Relaxed structures from a DFT study of an O vacancy near the interface of SiO2 on Si(001) (model 3)

They can include metastable forms and reference structures, such as a clean host or a free molecule. Learned potentials proposed many of the starting structures, and made any amorphous part.

A periodic cell (H12O137Si266, charge +2), relaxed in HSE06:
415
Lattice="10.8886 10.8886 0 -10.8886 10.8886 0 0.5359 0.1607 30.0152" pbc="T T T"
O -8.069 8.194 0.182
O 2.824 8.186 0.167
O -2.559 2.696 0.272
O -2.565 13.596 0.278
Si 1.672 7.093 0.618
Si 3.945 9.304 0.639
Si -6.46 15.008 0.634
Si 4.413 14.991 0.649
Si 1.672 17.985 0.63
Si -6.949 9.314 0.651
Si -9.588 12.175 0.745
Si 1.29 12.177 0.735
Si -1.449 3.771 0.85
Si -3.427 7.376 0.796
Si -1.738 9.104 0.759
Si -3.629 12.449 0.798
Si 7.259 12.442 0.787
Si -3.427 18.26 0.807
Si -1.737 19.986 0.776
Si -1.453 14.665 0.857
Si 2.844 5.417 1.863
Si 2.838 16.302 1.869
Si -2.563 5.512 1.991
Si -5.303 8.209 1.964
Si 0.096 8.202 1.977
Si 5.583 8.207 1.969
Si -8.057 10.912 1.999
Si 2.832 10.912 1.978
Si -2.563 16.401 2.004
Si 0.097 19.088 1.993
Si -2.577 10.842 2.117
Si 8.307 10.842 2.12
Si 5.678 13.643 2.068
Si -5.212 13.653 2.069
Si 0.058 2.626 2.195
Si 0.06 13.516 2.192
Si 1.502 4.096 3.334
Si -6.659 6.765 3.278
Si 4.227 6.765 3.283
Si -6.66 12.273 3.343
Si 4.226 12.266 3.336
Si 1.499 14.981 3.334
Si -3.911 4.158 3.407
Si -1.169 6.788 3.386
Si -9.432 9.562 3.367
Si -4.043 9.569 3.421
Si 1.458 9.562 3.352
Si 6.843 9.568 3.426
Si -3.912 15.047 3.417
Si -1.169 17.675 3.398
Si -1.247 12.16 3.527
Si 9.638 12.161 3.531
Si -5.33 5.466 4.732
Si -8.034 8.149 4.652
Si -2.608 8.164 4.695
Si 2.85 8.154 4.651
Si -8.031 13.626 4.705
Si 2.858 13.623 4.7
Si -5.331 16.356 4.739
Si -2.609 19.054 4.702
Si -2.6 2.737 4.768
Si 0.166 5.438 4.75
Si 0.149 10.845 4.82
Si -5.354 10.93 4.777
Si 5.528 10.93 4.777
Si -2.595 13.623 4.769
Si 0.169 16.319 4.752
Si 0.143 21.734 4.827
Si -1.213 4.077 6.103
Si -3.96 6.821 6.083
Si 1.516 6.822 6.08
Si -6.713 9.516 6.067
Si -1.26 9.496 6.107
Si 4.169 9.521 6.072
Si -9.388 12.263 6.096
Si -3.971 12.279 6.119
Si 1.503 12.263 6.093
Si 6.908 12.283 6.118
Si -6.68 14.983 6.084
Si -1.206 14.961 6.104
Si 4.207 14.982 6.078
Si -3.961 17.712 6.09
Si 1.521 17.7 6.076
Si -1.262 20.384 6.117
Si -2.6 5.442 7.433
Si -5.332 8.18 7.439
Si 0.121 8.158 7.445
Si 5.551 8.185 7.439
Si -8.053 10.88 7.442
Si -2.593 16.326 7.43
Si 0.126 19.029 7.438
Si 0.132 2.714 7.465
Si 2.856 5.455 7.451
Si -2.602 10.892 7.455
Si 2.831 10.889 7.45
Si 8.277 10.896 7.453
Si -5.327 13.634 7.459
Si 0.137 13.599 7.469
Si 5.552 13.639 7.462
Si 2.86 16.34 7.454
Si 1.499 4.075 8.801
Si -1.227 6.785 8.787
Si 4.205 6.824 8.817
Si -3.978 9.54 8.804
Si 1.451 9.549 8.811
Si 6.897 9.551 8.805
Si -1.24 12.245 8.83
Si 9.64 12.249 8.822
Si -6.69 12.254 8.778
Si 4.186 12.268 8.79
Si -3.95 14.984 8.81
Si 1.5 14.966 8.807
Si 6.925 14.986 8.814
Si -1.229 17.671 8.79
Si 4.215 17.703 8.821
Si 1.464 20.409 8.794
Si 0.13 5.423 10.143
Si -2.605 8.145 10.117
Si 8.272 8.147 10.108
Si -5.343 10.921 10.145
Si 5.577 5.453 10.162
Si 2.808 8.186 10.159
Si 0.116 10.904 10.215
Si 5.53 10.934 10.152
Si -8.025 13.602 10.158
Si -2.609 13.61 10.183
Si 2.857 13.621 10.186
Si 8.272 13.621 10.181
Si 0.127 16.308 10.15
Si 5.576 16.343 10.191
Si 2.832 19.066 10.165
Si 0.115 21.76 10.164
Si -1.222 4.085 11.516
Si -3.923 6.799 11.53
Si 1.484 6.768 11.508
Si 6.929 6.823 11.512
Si -1.272 9.486 11.492
Si 9.602 9.497 11.473
Si -6.697 9.57 11.501
Si 4.139 9.6 11.488
Si -9.379 12.223 11.499
Si -4.017 12.276 11.534
Si 6.86 12.293 11.536
Si -6.66 14.968 11.516
Si -1.236 14.979 11.529
Si 1.487 17.656 11.504
Si 1.501 12.294 11.572
Si 4.221 14.972 11.563
Si 0.158 2.702 12.819
Si 0.056 8.074 12.831
Si -5.302 8.216 12.8
Si 5.509 8.224 12.766
Si -2.679 10.835 12.8
Si 8.196 10.845 12.791
Si 0.055 18.974 12.801
Si -2.563 5.432 12.911
Si 2.888 5.435 12.872
Si -8.036 10.898 12.919
Si 0.123 13.665 12.93
Si -2.618 16.316 12.88
Si 2.879 16.36 12.922
Si 2.828 10.926 12.953
Si -5.345 13.648 12.958
Si 5.554 13.66 12.999
Si 9.606 12.197 14.032
Si 1.412 9.432 14.12
Si -1.31 12.194 14.074
Si 1.436 20.295 14.099
Si 1.535 4.036 14.195
Si 4.248 6.884 14.177
Si -4 9.51 14.243
Si 6.775 9.566 14.177
Si 4.316 17.758 14.198
Si -1.236 6.765 14.328
Si -6.697 12.275 14.343
Si -3.957 15.032 14.318
Si 1.532 15.033 14.339
Si 6.998 15.014 14.342
Si -1.316 17.705 14.251
Si 4.174 12.305 14.38
Si 10.873 10.721 15.317
Si -0.012 10.75 15.387
Si 2.788 8.158 15.503
Si 8.097 8.173 15.498
Si -2.561 13.541 15.509
Si 8.397 13.509 15.538
Si 2.865 19.067 15.495
Si 0.202 5.353 15.585
Si -5.076 5.743 15.643
Si 5.726 5.741 15.62
Si -2.635 8.176 15.638
Si -5.315 10.887 15.645
Si 3.025 2.947 15.695
Si 5.555 10.912 15.699
Si 3.017 13.858 15.786
Si 0.017 16.464 15.795
O 1.066 11.764 16.1
O -9.868 11.644 16.18
Si 9.347 9.644 16.694
Si -0.759 3.59 16.786
Si 4.172 4.605 16.815
Si -0.837 14.49 16.773
Si 4.316 15.437 16.843
Si 1.767 6.545 16.87
Si -6.867 9.629 16.894
Si 3.972 9.613 16.872
Si -1.498 9.746 16.895
Si -3.652 12.01 16.917
Si 7.32 11.963 16.944
Si 2.002 17.467 16.969
Si 0.849 1.95 17.246
O 2.355 2.543 17.192
Si 6.871 7.105 17.217
Si 0.803 12.89 17.23
Si -3.969 7.12 17.274
O 2.309 13.502 17.27
O 2.984 5.583 17.396
O 8.401 10.793 17.416
O -2.561 10.891 17.418
O 3.131 16.432 17.451
H -7.8 10.541 17.609
H 3.07 10.528 17.622
O -0.849 19.496 17.815
Si -0.366 17.954 17.903
O -5.946 14.823 18.078
O 5.113 14.763 18.084
H -1.154 3.969 18.155
O 1.063 7.202 18.18
O -0.908 8.979 18.217
O -4.204 12.824 18.219
H -1.261 14.75 18.16
O 6.892 12.811 18.279
O 1.201 17.964 18.334
Si -5.502 8.536 18.399
Si 5.35 8.515 18.351
O 0.254 12.131 18.542
O 0.461 1.201 18.652
Si -4.668 14.236 18.846
O -3.426 15.283 18.845
O -1.331 17.082 18.843
O -3.282 4.428 18.906
Si -0.272 7.671 18.942
Si 6.399 14.23 18.886
O -1.321 6.425 18.952
Si -2.888 6.001 19.138
Si -2.949 16.818 19.069
O -4.927 9.831 19.249
O 5.981 9.803 19.181
O -6.125 7.527 19.545
O 4.766 7.515 19.52
Si 0.018 12.13 20.137
Si 0.091 1.444 20.177
O 0.154 8.122 20.433
O -5.139 14.013 20.357
O 5.901 13.993 20.388
O -1.562 12.102 20.533
O 9.414 12.068 20.51
O 0.577 2.872 20.656
O -3.17 6.295 20.722
Si -5.258 10.424 20.727
Si 5.724 10.354 20.68
O 0.678 10.764 20.712
O 0.715 13.47 20.674
O -3.117 17.137 20.665
O -6.277 11.678 20.773
O 4.797 11.657 20.792
O 3.179 2.95 21.044
O 3.312 13.791 21.023
Si 4.618 7.661 21.13
O -9.97 11.153 21.066
Si -6.31 7.681 21.151
Si -6.233 13.232 21.238
Si 4.786 13.21 21.247
O 7.187 10.723 21.261
O 1.63 5.098 21.421
Si 0.014 9.435 21.364
O -3.874 10.935 21.353
O 1.666 15.81 21.408
O 3.098 7.342 21.54
O -5.987 9.221 21.547
O 5.034 9.175 21.538
O 3.05 18.148 21.501
Si 1.755 3.49 21.586
O -1.572 9.705 21.573
Si -2.308 11.143 21.619
Si 8.642 11.18 21.622
Si 1.837 14.185 21.572
O 9.617 9.82 21.777
O 5.575 6.641 21.922
Si 0.271 20.926 21.947
O -5.34 6.719 21.997
Si -3.829 16.944 22.124
Si -3.851 6.125 22.187
Si 2.38 16.927 22.323
Si 2.376 6.168 22.375
O -3.887 15.4 22.61
O -3.906 4.572 22.664
O 0.73 9.195 22.778
O -5.716 13.42 22.757
O 5.273 13.397 22.778
O 1.064 20.097 22.98
O 1.415 2.928 23.059
O 3.49 5.282 23.137
O -2.14 11.793 23.076
O 8.734 11.877 23.05
O 1.575 13.673 23.073
O 3.513 16.152 23.155
O -3.104 17.808 23.292
O -3.115 6.964 23.357
O 1.331 17.557 23.386
O 1.402 6.78 23.489
Si -4.69 14.367 23.584
Si 6.223 14.399 23.628
H 1.87 3.28 23.831
H 2.003 14.084 23.829
Si 0.673 8.132 23.987
O -0.863 18.726 24.148
Si 0.714 18.858 24.068
O -0.836 7.747 24.321
O -3.694 13.416 24.414
Si -2.798 12.073 24.515
Si 8.098 12.111 24.533
O 7.245 13.473 24.469
O -5.535 15.242 24.65
Si -2.279 18.119 24.649
Si 3.938 5.116 24.671
Si -2.281 7.214 24.726
O 5.338 15.22 24.697
Si 3.932 15.997 24.7
O 7.197 10.814 24.918
O -3.702 10.791 24.956
O 2.756 4.201 25.312
O 1.373 8.754 25.276
O 2.735 15.101 25.328
O 4.071 6.561 25.357
O 4.06 17.448 25.376
O -2.158 5.805 25.529
O -1.574 12.34 25.53
O 9.368 12.306 25.502
O -2.058 16.752 25.488
O 1.332 19.309 25.451
O 7.964 8.383 25.587
O -2.933 8.354 25.679
O 5.452 8.818 25.738
O -5.439 8.81 25.759
H -8.122 10.469 25.791
Si 6.888 9.556 25.918
H 2.889 10.659 25.945
Si -3.996 9.544 25.955
O 0.795 2.66 26.161
O 0.768 13.567 26.175
Si 4.545 7.659 26.448
Si -6.307 7.635 26.473
Si -8.737 9.352 26.517
Si 2.169 9.494 26.469
Si -0.698 2.217 26.645
Si 2.064 3.551 26.623
Si 2.041 14.444 26.637
Si -0.731 13.129 26.65
O -1.503 3.588 26.965
Si -1.889 5.17 26.996
O -1.515 14.523 26.962
Si -1.881 16.105 26.973
O -7.596 8.37 27.129
O 3.245 8.406 27.052
O -7.727 13.495 27.325
O 3.145 13.504 27.334
O 6.947 10.181 27.414
O -5.557 15.034 27.421
O 5.334 15.012 27.443
O -3.956 10.166 27.454
O 1.647 4.744 27.611
O -5.441 6.799 27.557
O 5.389 6.832 27.562
O 1.114 9.991 27.591
O 1.635 15.647 27.62
O 1.123 20.826 27.608
O -0.668 6.004 27.682
O -0.673 16.927 27.695
O -5.487 12.331 27.767
O 5.38 12.314 27.77
O -3.27 16.301 27.761
O -3.245 5.328 27.851
O 10.369 12.044 27.858
O -0.549 12.083 27.879
Si -6.287 13.708 28.022
Si 4.586 13.694 28.035
Si -4.843 16.335 28.099
Si 6.064 16.298 28.129
Si -4.724 11.11 28.523
Si 6.171 11.1 28.508
Si 0.598 5.506 28.572
Si 0.127 10.784 28.596
Si 11.033 10.758 28.608
Si 0.589 16.411 28.582
O -0.968 9.745 29.198
O 9.929 9.736 29.213
O 1.403 6.696 29.306
O -5.786 10.193 29.331
O 5.131 10.159 29.315
O 1.4 17.6 29.313
H -3.181 7.288 29.382
H -3.17 18.174 29.39
O -3.664 11.803 29.515
O 7.232 11.798 29.495
O 0.013 4.445 29.627
O -6.47 14.025 29.598
O 4.408 14.005 29.612
O 0.001 15.352 29.634
O -5.068 16.224 29.705
O 5.798 16.216 29.729
H 2.394 2.373 29.774
H 2.373 13.261 29.755
O -9.938 11.251 29.906
O 0.922 11.258 29.913

A periodic cell (H12O137Si266, charge +1, net moment 1 μB), relaxed in HSE06:
415
Lattice="10.8886 10.8886 0 -10.8886 10.8886 0 0.5359 0.1607 30.0152" pbc="T T T"
O -8.064 8.19 0.181
O 2.824 8.186 0.163
O -2.56 2.697 0.271
O -2.561 13.593 0.275
Si 1.671 7.095 0.617
Si 3.945 9.304 0.638
Si -6.463 15.01 0.631
Si 1.676 17.983 0.634
Si -6.946 9.312 0.654
Si -9.589 12.168 0.736
Si 1.292 12.175 0.734
Si 4.414 14.995 0.651
Si -3.423 7.375 0.796
Si -1.735 9.104 0.758
Si -3.629 12.449 0.795
Si 7.258 12.443 0.787
Si -3.425 18.257 0.805
Si -1.737 19.983 0.775
Si -1.451 3.771 0.854
Si -1.448 14.662 0.859
Si 2.845 5.418 1.86
Si 2.841 16.301 1.874
Si -2.561 5.512 1.994
Si -5.299 8.207 1.965
Si 0.098 8.202 1.978
Si 5.586 8.205 1.964
Si -8.057 10.911 1.996
Si 2.832 10.91 1.979
Si -2.559 16.399 2.003
Si 0.099 19.088 1.992
Si -2.575 10.842 2.115
Si 8.31 10.841 2.116
Si 5.68 13.644 2.068
Si -5.212 13.654 2.063
Si 0.062 2.621 2.188
Si 0.062 13.511 2.195
Si 1.507 4.089 3.326
Si -6.654 6.763 3.282
Si 4.231 6.763 3.28
Si -6.657 12.272 3.339
Si 4.229 12.264 3.336
Si 1.502 14.977 3.337
Si -3.908 4.156 3.41
Si -1.164 6.786 3.386
Si -9.429 9.56 3.367
Si -4.037 9.566 3.422
Si 1.461 9.56 3.355
Si 6.848 9.565 3.422
Si -3.91 15.045 3.414
Si -1.165 17.673 3.397
Si -1.245 12.156 3.53
Si 9.644 12.157 3.526
Si 2.857 8.15 4.649
Si 0.174 5.43 4.742
Si -5.325 5.465 4.736
Si -8.03 8.148 4.652
Si -2.601 8.162 4.698
Si -8.027 13.624 4.703
Si 2.863 13.62 4.703
Si -5.327 16.355 4.737
Si -2.604 19.052 4.702
Si -2.592 2.734 4.765
Si 0.152 10.842 4.824
Si -5.351 10.929 4.774
Si 5.535 10.927 4.774
Si -2.593 13.621 4.768
Si 0.173 16.317 4.752
Si 0.148 21.733 4.827
Si -1.201 4.073 6.097
Si -3.952 6.819 6.086
Si 1.525 6.81 6.072
Si -6.708 9.516 6.067
Si -1.253 9.492 6.114
Si 4.178 9.516 6.067
Si -9.382 12.262 6.096
Si -3.969 12.277 6.117
Si 1.509 12.259 6.096
Si 6.918 12.278 6.113
Si -6.676 14.981 6.084
Si -1.203 14.959 6.104
Si 4.214 14.979 6.082
Si -3.955 17.709 6.09
Si 1.527 17.698 6.077
Si -1.256 20.382 6.117
Si -2.586 5.436 7.429
Si 0.134 8.14 7.438
Si -5.326 8.181 7.438
Si 5.56 8.183 7.441
Si -8.048 10.88 7.443
Si 2.842 10.88 7.446
Si -2.587 16.326 7.431
Si 0.132 19.029 7.44
Si 0.14 2.713 7.466
Si 2.864 5.453 7.454
Si -2.6 10.892 7.455
Si 8.285 10.895 7.455
Si -5.323 13.633 7.459
Si 0.142 13.598 7.469
Si 5.566 13.632 7.458
Si 2.866 16.339 7.454
Si 1.504 4.077 8.805
Si -1.22 6.78 8.789
Si 4.218 6.818 8.821
Si -3.978 9.544 8.806
Si 1.472 9.52 8.797
Si 6.909 9.547 8.808
Si -1.235 12.242 8.827
Si 9.65 12.247 8.825
Si -6.688 12.257 8.781
Si 4.202 12.258 8.784
Si -3.943 14.98 8.808
Si 1.507 14.964 8.806
Si 6.945 14.978 8.807
Si -1.221 17.669 8.792
Si 4.223 17.703 8.82
Si 1.472 20.408 8.796
Si -2.602 8.145 10.114
Si -2.604 19.036 10.114
Si 0.135 5.421 10.153
Si 2.836 8.182 10.172
Si -5.345 10.925 10.152
Si 0.127 10.869 10.176
Si 5.545 10.929 10.157
Si -8.021 13.608 10.163
Si -2.601 13.613 10.184
Si 2.871 13.609 10.168
Si 8.284 13.614 10.189
Si -5.296 16.34 10.167
Si 0.137 16.308 10.153
Si 5.596 16.337 10.171
Si 2.837 19.066 10.168
Si 0.124 21.76 10.169
Si -1.22 4.085 11.532
Si -3.928 6.807 11.521
Si 1.494 6.77 11.511
Si 6.954 6.811 11.52
Si -1.267 9.486 11.484
Si 9.619 9.493 11.481
Si -6.706 9.58 11.511
Si 4.182 9.587 11.513
Si -9.378 12.233 11.505
Si 1.512 12.238 11.51
Si -4.013 12.28 11.535
Si 6.874 12.283 11.548
Si -6.649 14.971 11.521
Si -1.217 14.97 11.531
Si 4.244 14.97 11.53
Si 1.5 17.654 11.511
Si 0.159 2.7 12.84
Si 0.064 8.082 12.829
Si -5.316 8.212 12.799
Si 5.568 8.218 12.802
Si -2.676 10.835 12.797
Si 8.209 10.831 12.808
Si 0.161 13.592 12.85
Si 0.065 18.973 12.813
Si -2.572 5.447 12.909
Si 2.9 5.441 12.876
Si -8.05 10.912 12.935
Si 2.845 10.922 12.94
Si -2.577 16.334 12.897
Si 2.902 16.327 12.887
Si -5.332 13.657 12.967
Si 5.557 13.659 12.988
Si 1.423 9.439 14.117
Si -1.297 12.197 14.054
Si 9.596 12.198 14.056
Si 1.423 20.313 14.12
Si 1.547 4.045 14.202
Si 4.265 6.886 14.183
Si -4.009 9.514 14.231
Si 6.873 9.514 14.247
Si 1.548 14.937 14.22
Si 4.278 17.769 14.188
Si -1.236 6.779 14.323
Si -3.928 15.039 14.318
Si 6.967 15.048 14.334
Si -1.238 17.675 14.297
Si -6.693 12.288 14.351
Si 4.189 12.296 14.377
Si 10.869 10.743 15.374
Si -0.012 10.755 15.377
Si 2.8 8.167 15.502
Si -2.522 13.557 15.51
Si 8.373 13.554 15.517
Si 2.824 19.06 15.507
Si 0.207 5.372 15.578
Si -5.126 5.761 15.646
Si 5.751 5.751 15.622
Si -2.644 8.186 15.629
Si 8.258 8.171 15.639
Si -5.31 10.895 15.648
Si 0.204 16.304 15.578
Si 3.039 2.969 15.712
Si 5.572 10.895 15.67
Si 3.026 13.859 15.754
O -9.834 11.724 16.129
O 1.048 11.771 16.103
Si -0.794 14.544 16.746
Si -0.779 3.621 16.773
Si 4.196 4.627 16.828
Si 1.775 6.557 16.87
Si -6.883 9.634 16.87
Si 3.986 9.621 16.87
Si -1.501 9.753 16.881
Si 9.364 9.775 16.883
Si -3.637 12.03 16.901
Si 7.25 12.047 16.915
Si 4.22 15.509 16.855
Si 1.825 17.437 16.871
Si 0.846 1.998 17.225
O 2.351 2.597 17.214
Si 6.88 7.106 17.239
Si 0.801 12.911 17.225
O 2.317 13.501 17.245
Si -3.991 7.14 17.256
O 3 5.604 17.4
O -2.556 10.901 17.412
O 8.344 10.933 17.446
O 3.032 16.495 17.437
H 3.082 10.549 17.604
H -7.795 10.565 17.588
Si -0.588 18.249 17.974
H -1.176 3.998 18.144
O -5.919 14.864 18.102
H -1.218 14.913 18.11
O 5.014 14.887 18.132
O 1.059 7.202 18.182
O -0.907 8.987 18.204
O -4.186 12.852 18.202
O 6.756 12.893 18.225
O 1.02 18.058 18.182
O -0.935 19.843 18.217
Si -5.525 8.55 18.383
Si 5.351 8.518 18.361
O 0.264 12.15 18.547
O 0.423 1.22 18.609
O -3.333 4.461 18.895
O -1.34 6.437 18.94
Si -0.283 7.676 18.93
Si -4.642 14.254 18.857
Si 6.311 14.304 18.874
O -3.396 15.295 18.899
O -1.39 17.25 18.978
Si -2.913 6.029 19.122
Si -2.978 16.854 19.119
O -4.941 9.836 19.247
O 5.976 9.808 19.195
O -6.132 7.534 19.538
O 4.764 7.524 19.541
Si 0.066 1.435 20.14
Si 0 12.136 20.132
O 0.132 8.127 20.427
O -5.127 13.993 20.361
O 5.854 14.036 20.387
O -1.584 12.098 20.519
O 9.39 12.073 20.496
O 0.573 2.85 20.639
O -3.176 6.315 20.716
Si -5.275 10.422 20.722
Si 5.696 10.373 20.681
O 0.657 10.77 20.714
O 0.674 13.476 20.7
O -3.214 17.163 20.709
O -6.299 11.673 20.773
O 4.775 11.681 20.775
O 3.177 2.961 21.022
O -9.999 11.123 21.003
O 3.273 13.788 21.045
Si -6.319 7.68 21.14
Si 4.583 7.685 21.145
Si -6.241 13.228 21.227
Si 4.758 13.229 21.243
O 7.15 10.749 21.283
O 1.606 5.087 21.41
Si -0.005 9.439 21.359
O -3.894 10.937 21.356
O 1.642 15.816 21.413
O 3.056 7.348 21.53
O -5.998 9.219 21.547
O 4.983 9.206 21.542
O 3.041 18.146 21.497
Si 1.747 3.478 21.566
O -1.59 9.71 21.58
Si -2.328 11.148 21.612
Si 8.619 11.187 21.611
Si 1.801 14.192 21.587
O 9.577 9.817 21.756
Si 0.238 20.898 21.881
O -5.352 6.717 21.991
O 5.515 6.687 21.994
Si -3.859 6.13 22.175
Si -3.893 16.968 22.167
Si 2.37 16.928 22.319
Si 2.345 6.165 22.36
O -3.944 15.419 22.639
O -3.907 4.577 22.655
O 0.715 9.195 22.772
O -5.744 13.412 22.756
O 5.259 13.405 22.773
O 1.036 20.077 22.918
O 1.417 2.91 23.04
O 8.734 11.88 23.044
O 3.46 5.284 23.13
O -2.159 11.807 23.068
O 1.534 13.697 23.094
O 3.504 16.149 23.15
O -3.146 17.818 23.334
O -3.129 6.966 23.354
O 1.332 17.557 23.395
O 1.365 6.771 23.475
Si -4.73 14.362 23.593
Si 6.218 14.404 23.615
H 1.857 3.28 23.813
H 1.981 14.106 23.839
Si 0.656 8.131 23.977
Si 0.701 18.869 24.04
O -0.874 18.722 24.135
O -0.854 7.763 24.327
O -3.723 13.415 24.418
Si -2.813 12.081 24.508
Si 8.092 12.113 24.522
O 7.236 13.474 24.458
Si 3.903 5.12 24.665
Si -2.296 7.216 24.722
O -5.586 15.219 24.664
O 5.339 15.229 24.69
Si 3.929 15.999 24.692
Si -2.284 18.126 24.662
O 7.194 10.815 24.913
O -3.707 10.791 24.953
O 2.712 4.219 25.306
O 4.056 6.564 25.35
O 1.373 8.74 25.266
O 2.739 15.1 25.329
O 4.054 17.451 25.368
O 1.323 19.358 25.41
O -2.162 5.807 25.525
O 9.355 12.312 25.501
O -1.587 12.354 25.522
O -2.051 16.759 25.499
O 7.98 8.394 25.612
O -2.954 8.349 25.68
O 5.46 8.812 25.73
O -5.456 8.82 25.761
H -8.113 10.495 25.803
Si 6.89 9.561 25.918
H 2.875 10.66 25.925
Si -4.008 9.547 25.953
O 0.78 2.659 26.17
O 0.763 13.57 26.172
Si 4.543 7.66 26.438
Si -6.324 7.64 26.467
Si -8.748 9.371 26.5
Si 2.163 9.492 26.455
Si -0.714 2.219 26.648
Si 2.047 3.556 26.623
Si -0.737 13.132 26.644
Si 2.037 14.446 26.634
O -1.517 3.592 26.967
Si -1.9 5.175 26.993
O 3.248 8.416 27.043
O -1.514 14.527 26.969
Si -1.88 16.108 26.981
O -7.621 8.37 27.112
O -7.729 13.507 27.311
O 3.137 13.505 27.34
O 6.938 10.19 27.412
O -5.552 15.032 27.42
O 5.322 15.02 27.439
O -3.962 10.17 27.451
O 1.637 4.745 27.617
O -5.46 6.806 27.556
O 5.384 6.83 27.553
O 1.109 9.989 27.577
O 1.63 15.653 27.612
O 1.106 20.834 27.591
O -0.679 6.006 27.684
O -0.676 16.93 27.712
O -3.258 5.339 27.842
O -5.499 12.329 27.768
O 5.375 12.32 27.769
O -3.272 16.305 27.764
O 10.349 12.045 27.861
O -0.555 12.079 27.867
Si -6.292 13.711 28.018
Si 4.58 13.7 28.035
Si -4.846 16.337 28.096
Si 6.051 16.307 28.125
Si -4.728 11.112 28.523
Si 6.165 11.107 28.508
Si 0.588 5.511 28.574
Si 0.127 10.783 28.587
Si 11.021 10.758 28.602
Si 0.591 16.41 28.587
O -0.964 9.745 29.196
O 9.924 9.73 29.209
O 1.396 6.702 29.304
O -5.785 10.19 29.332
O 5.127 10.164 29.315
O 1.405 17.596 29.317
H -3.176 7.286 29.381
H -3.165 18.172 29.387
O -3.666 11.807 29.509
O 7.227 11.804 29.494
O 0.006 4.45 29.629
O -6.48 14.03 29.592
O 4.408 14.009 29.612
O 0.011 15.343 29.636
O -5.073 16.228 29.702
O 5.792 16.222 29.725
H 2.393 2.36 29.758
H 2.379 13.266 29.764
O -9.941 11.245 29.897
O 0.931 11.263 29.897
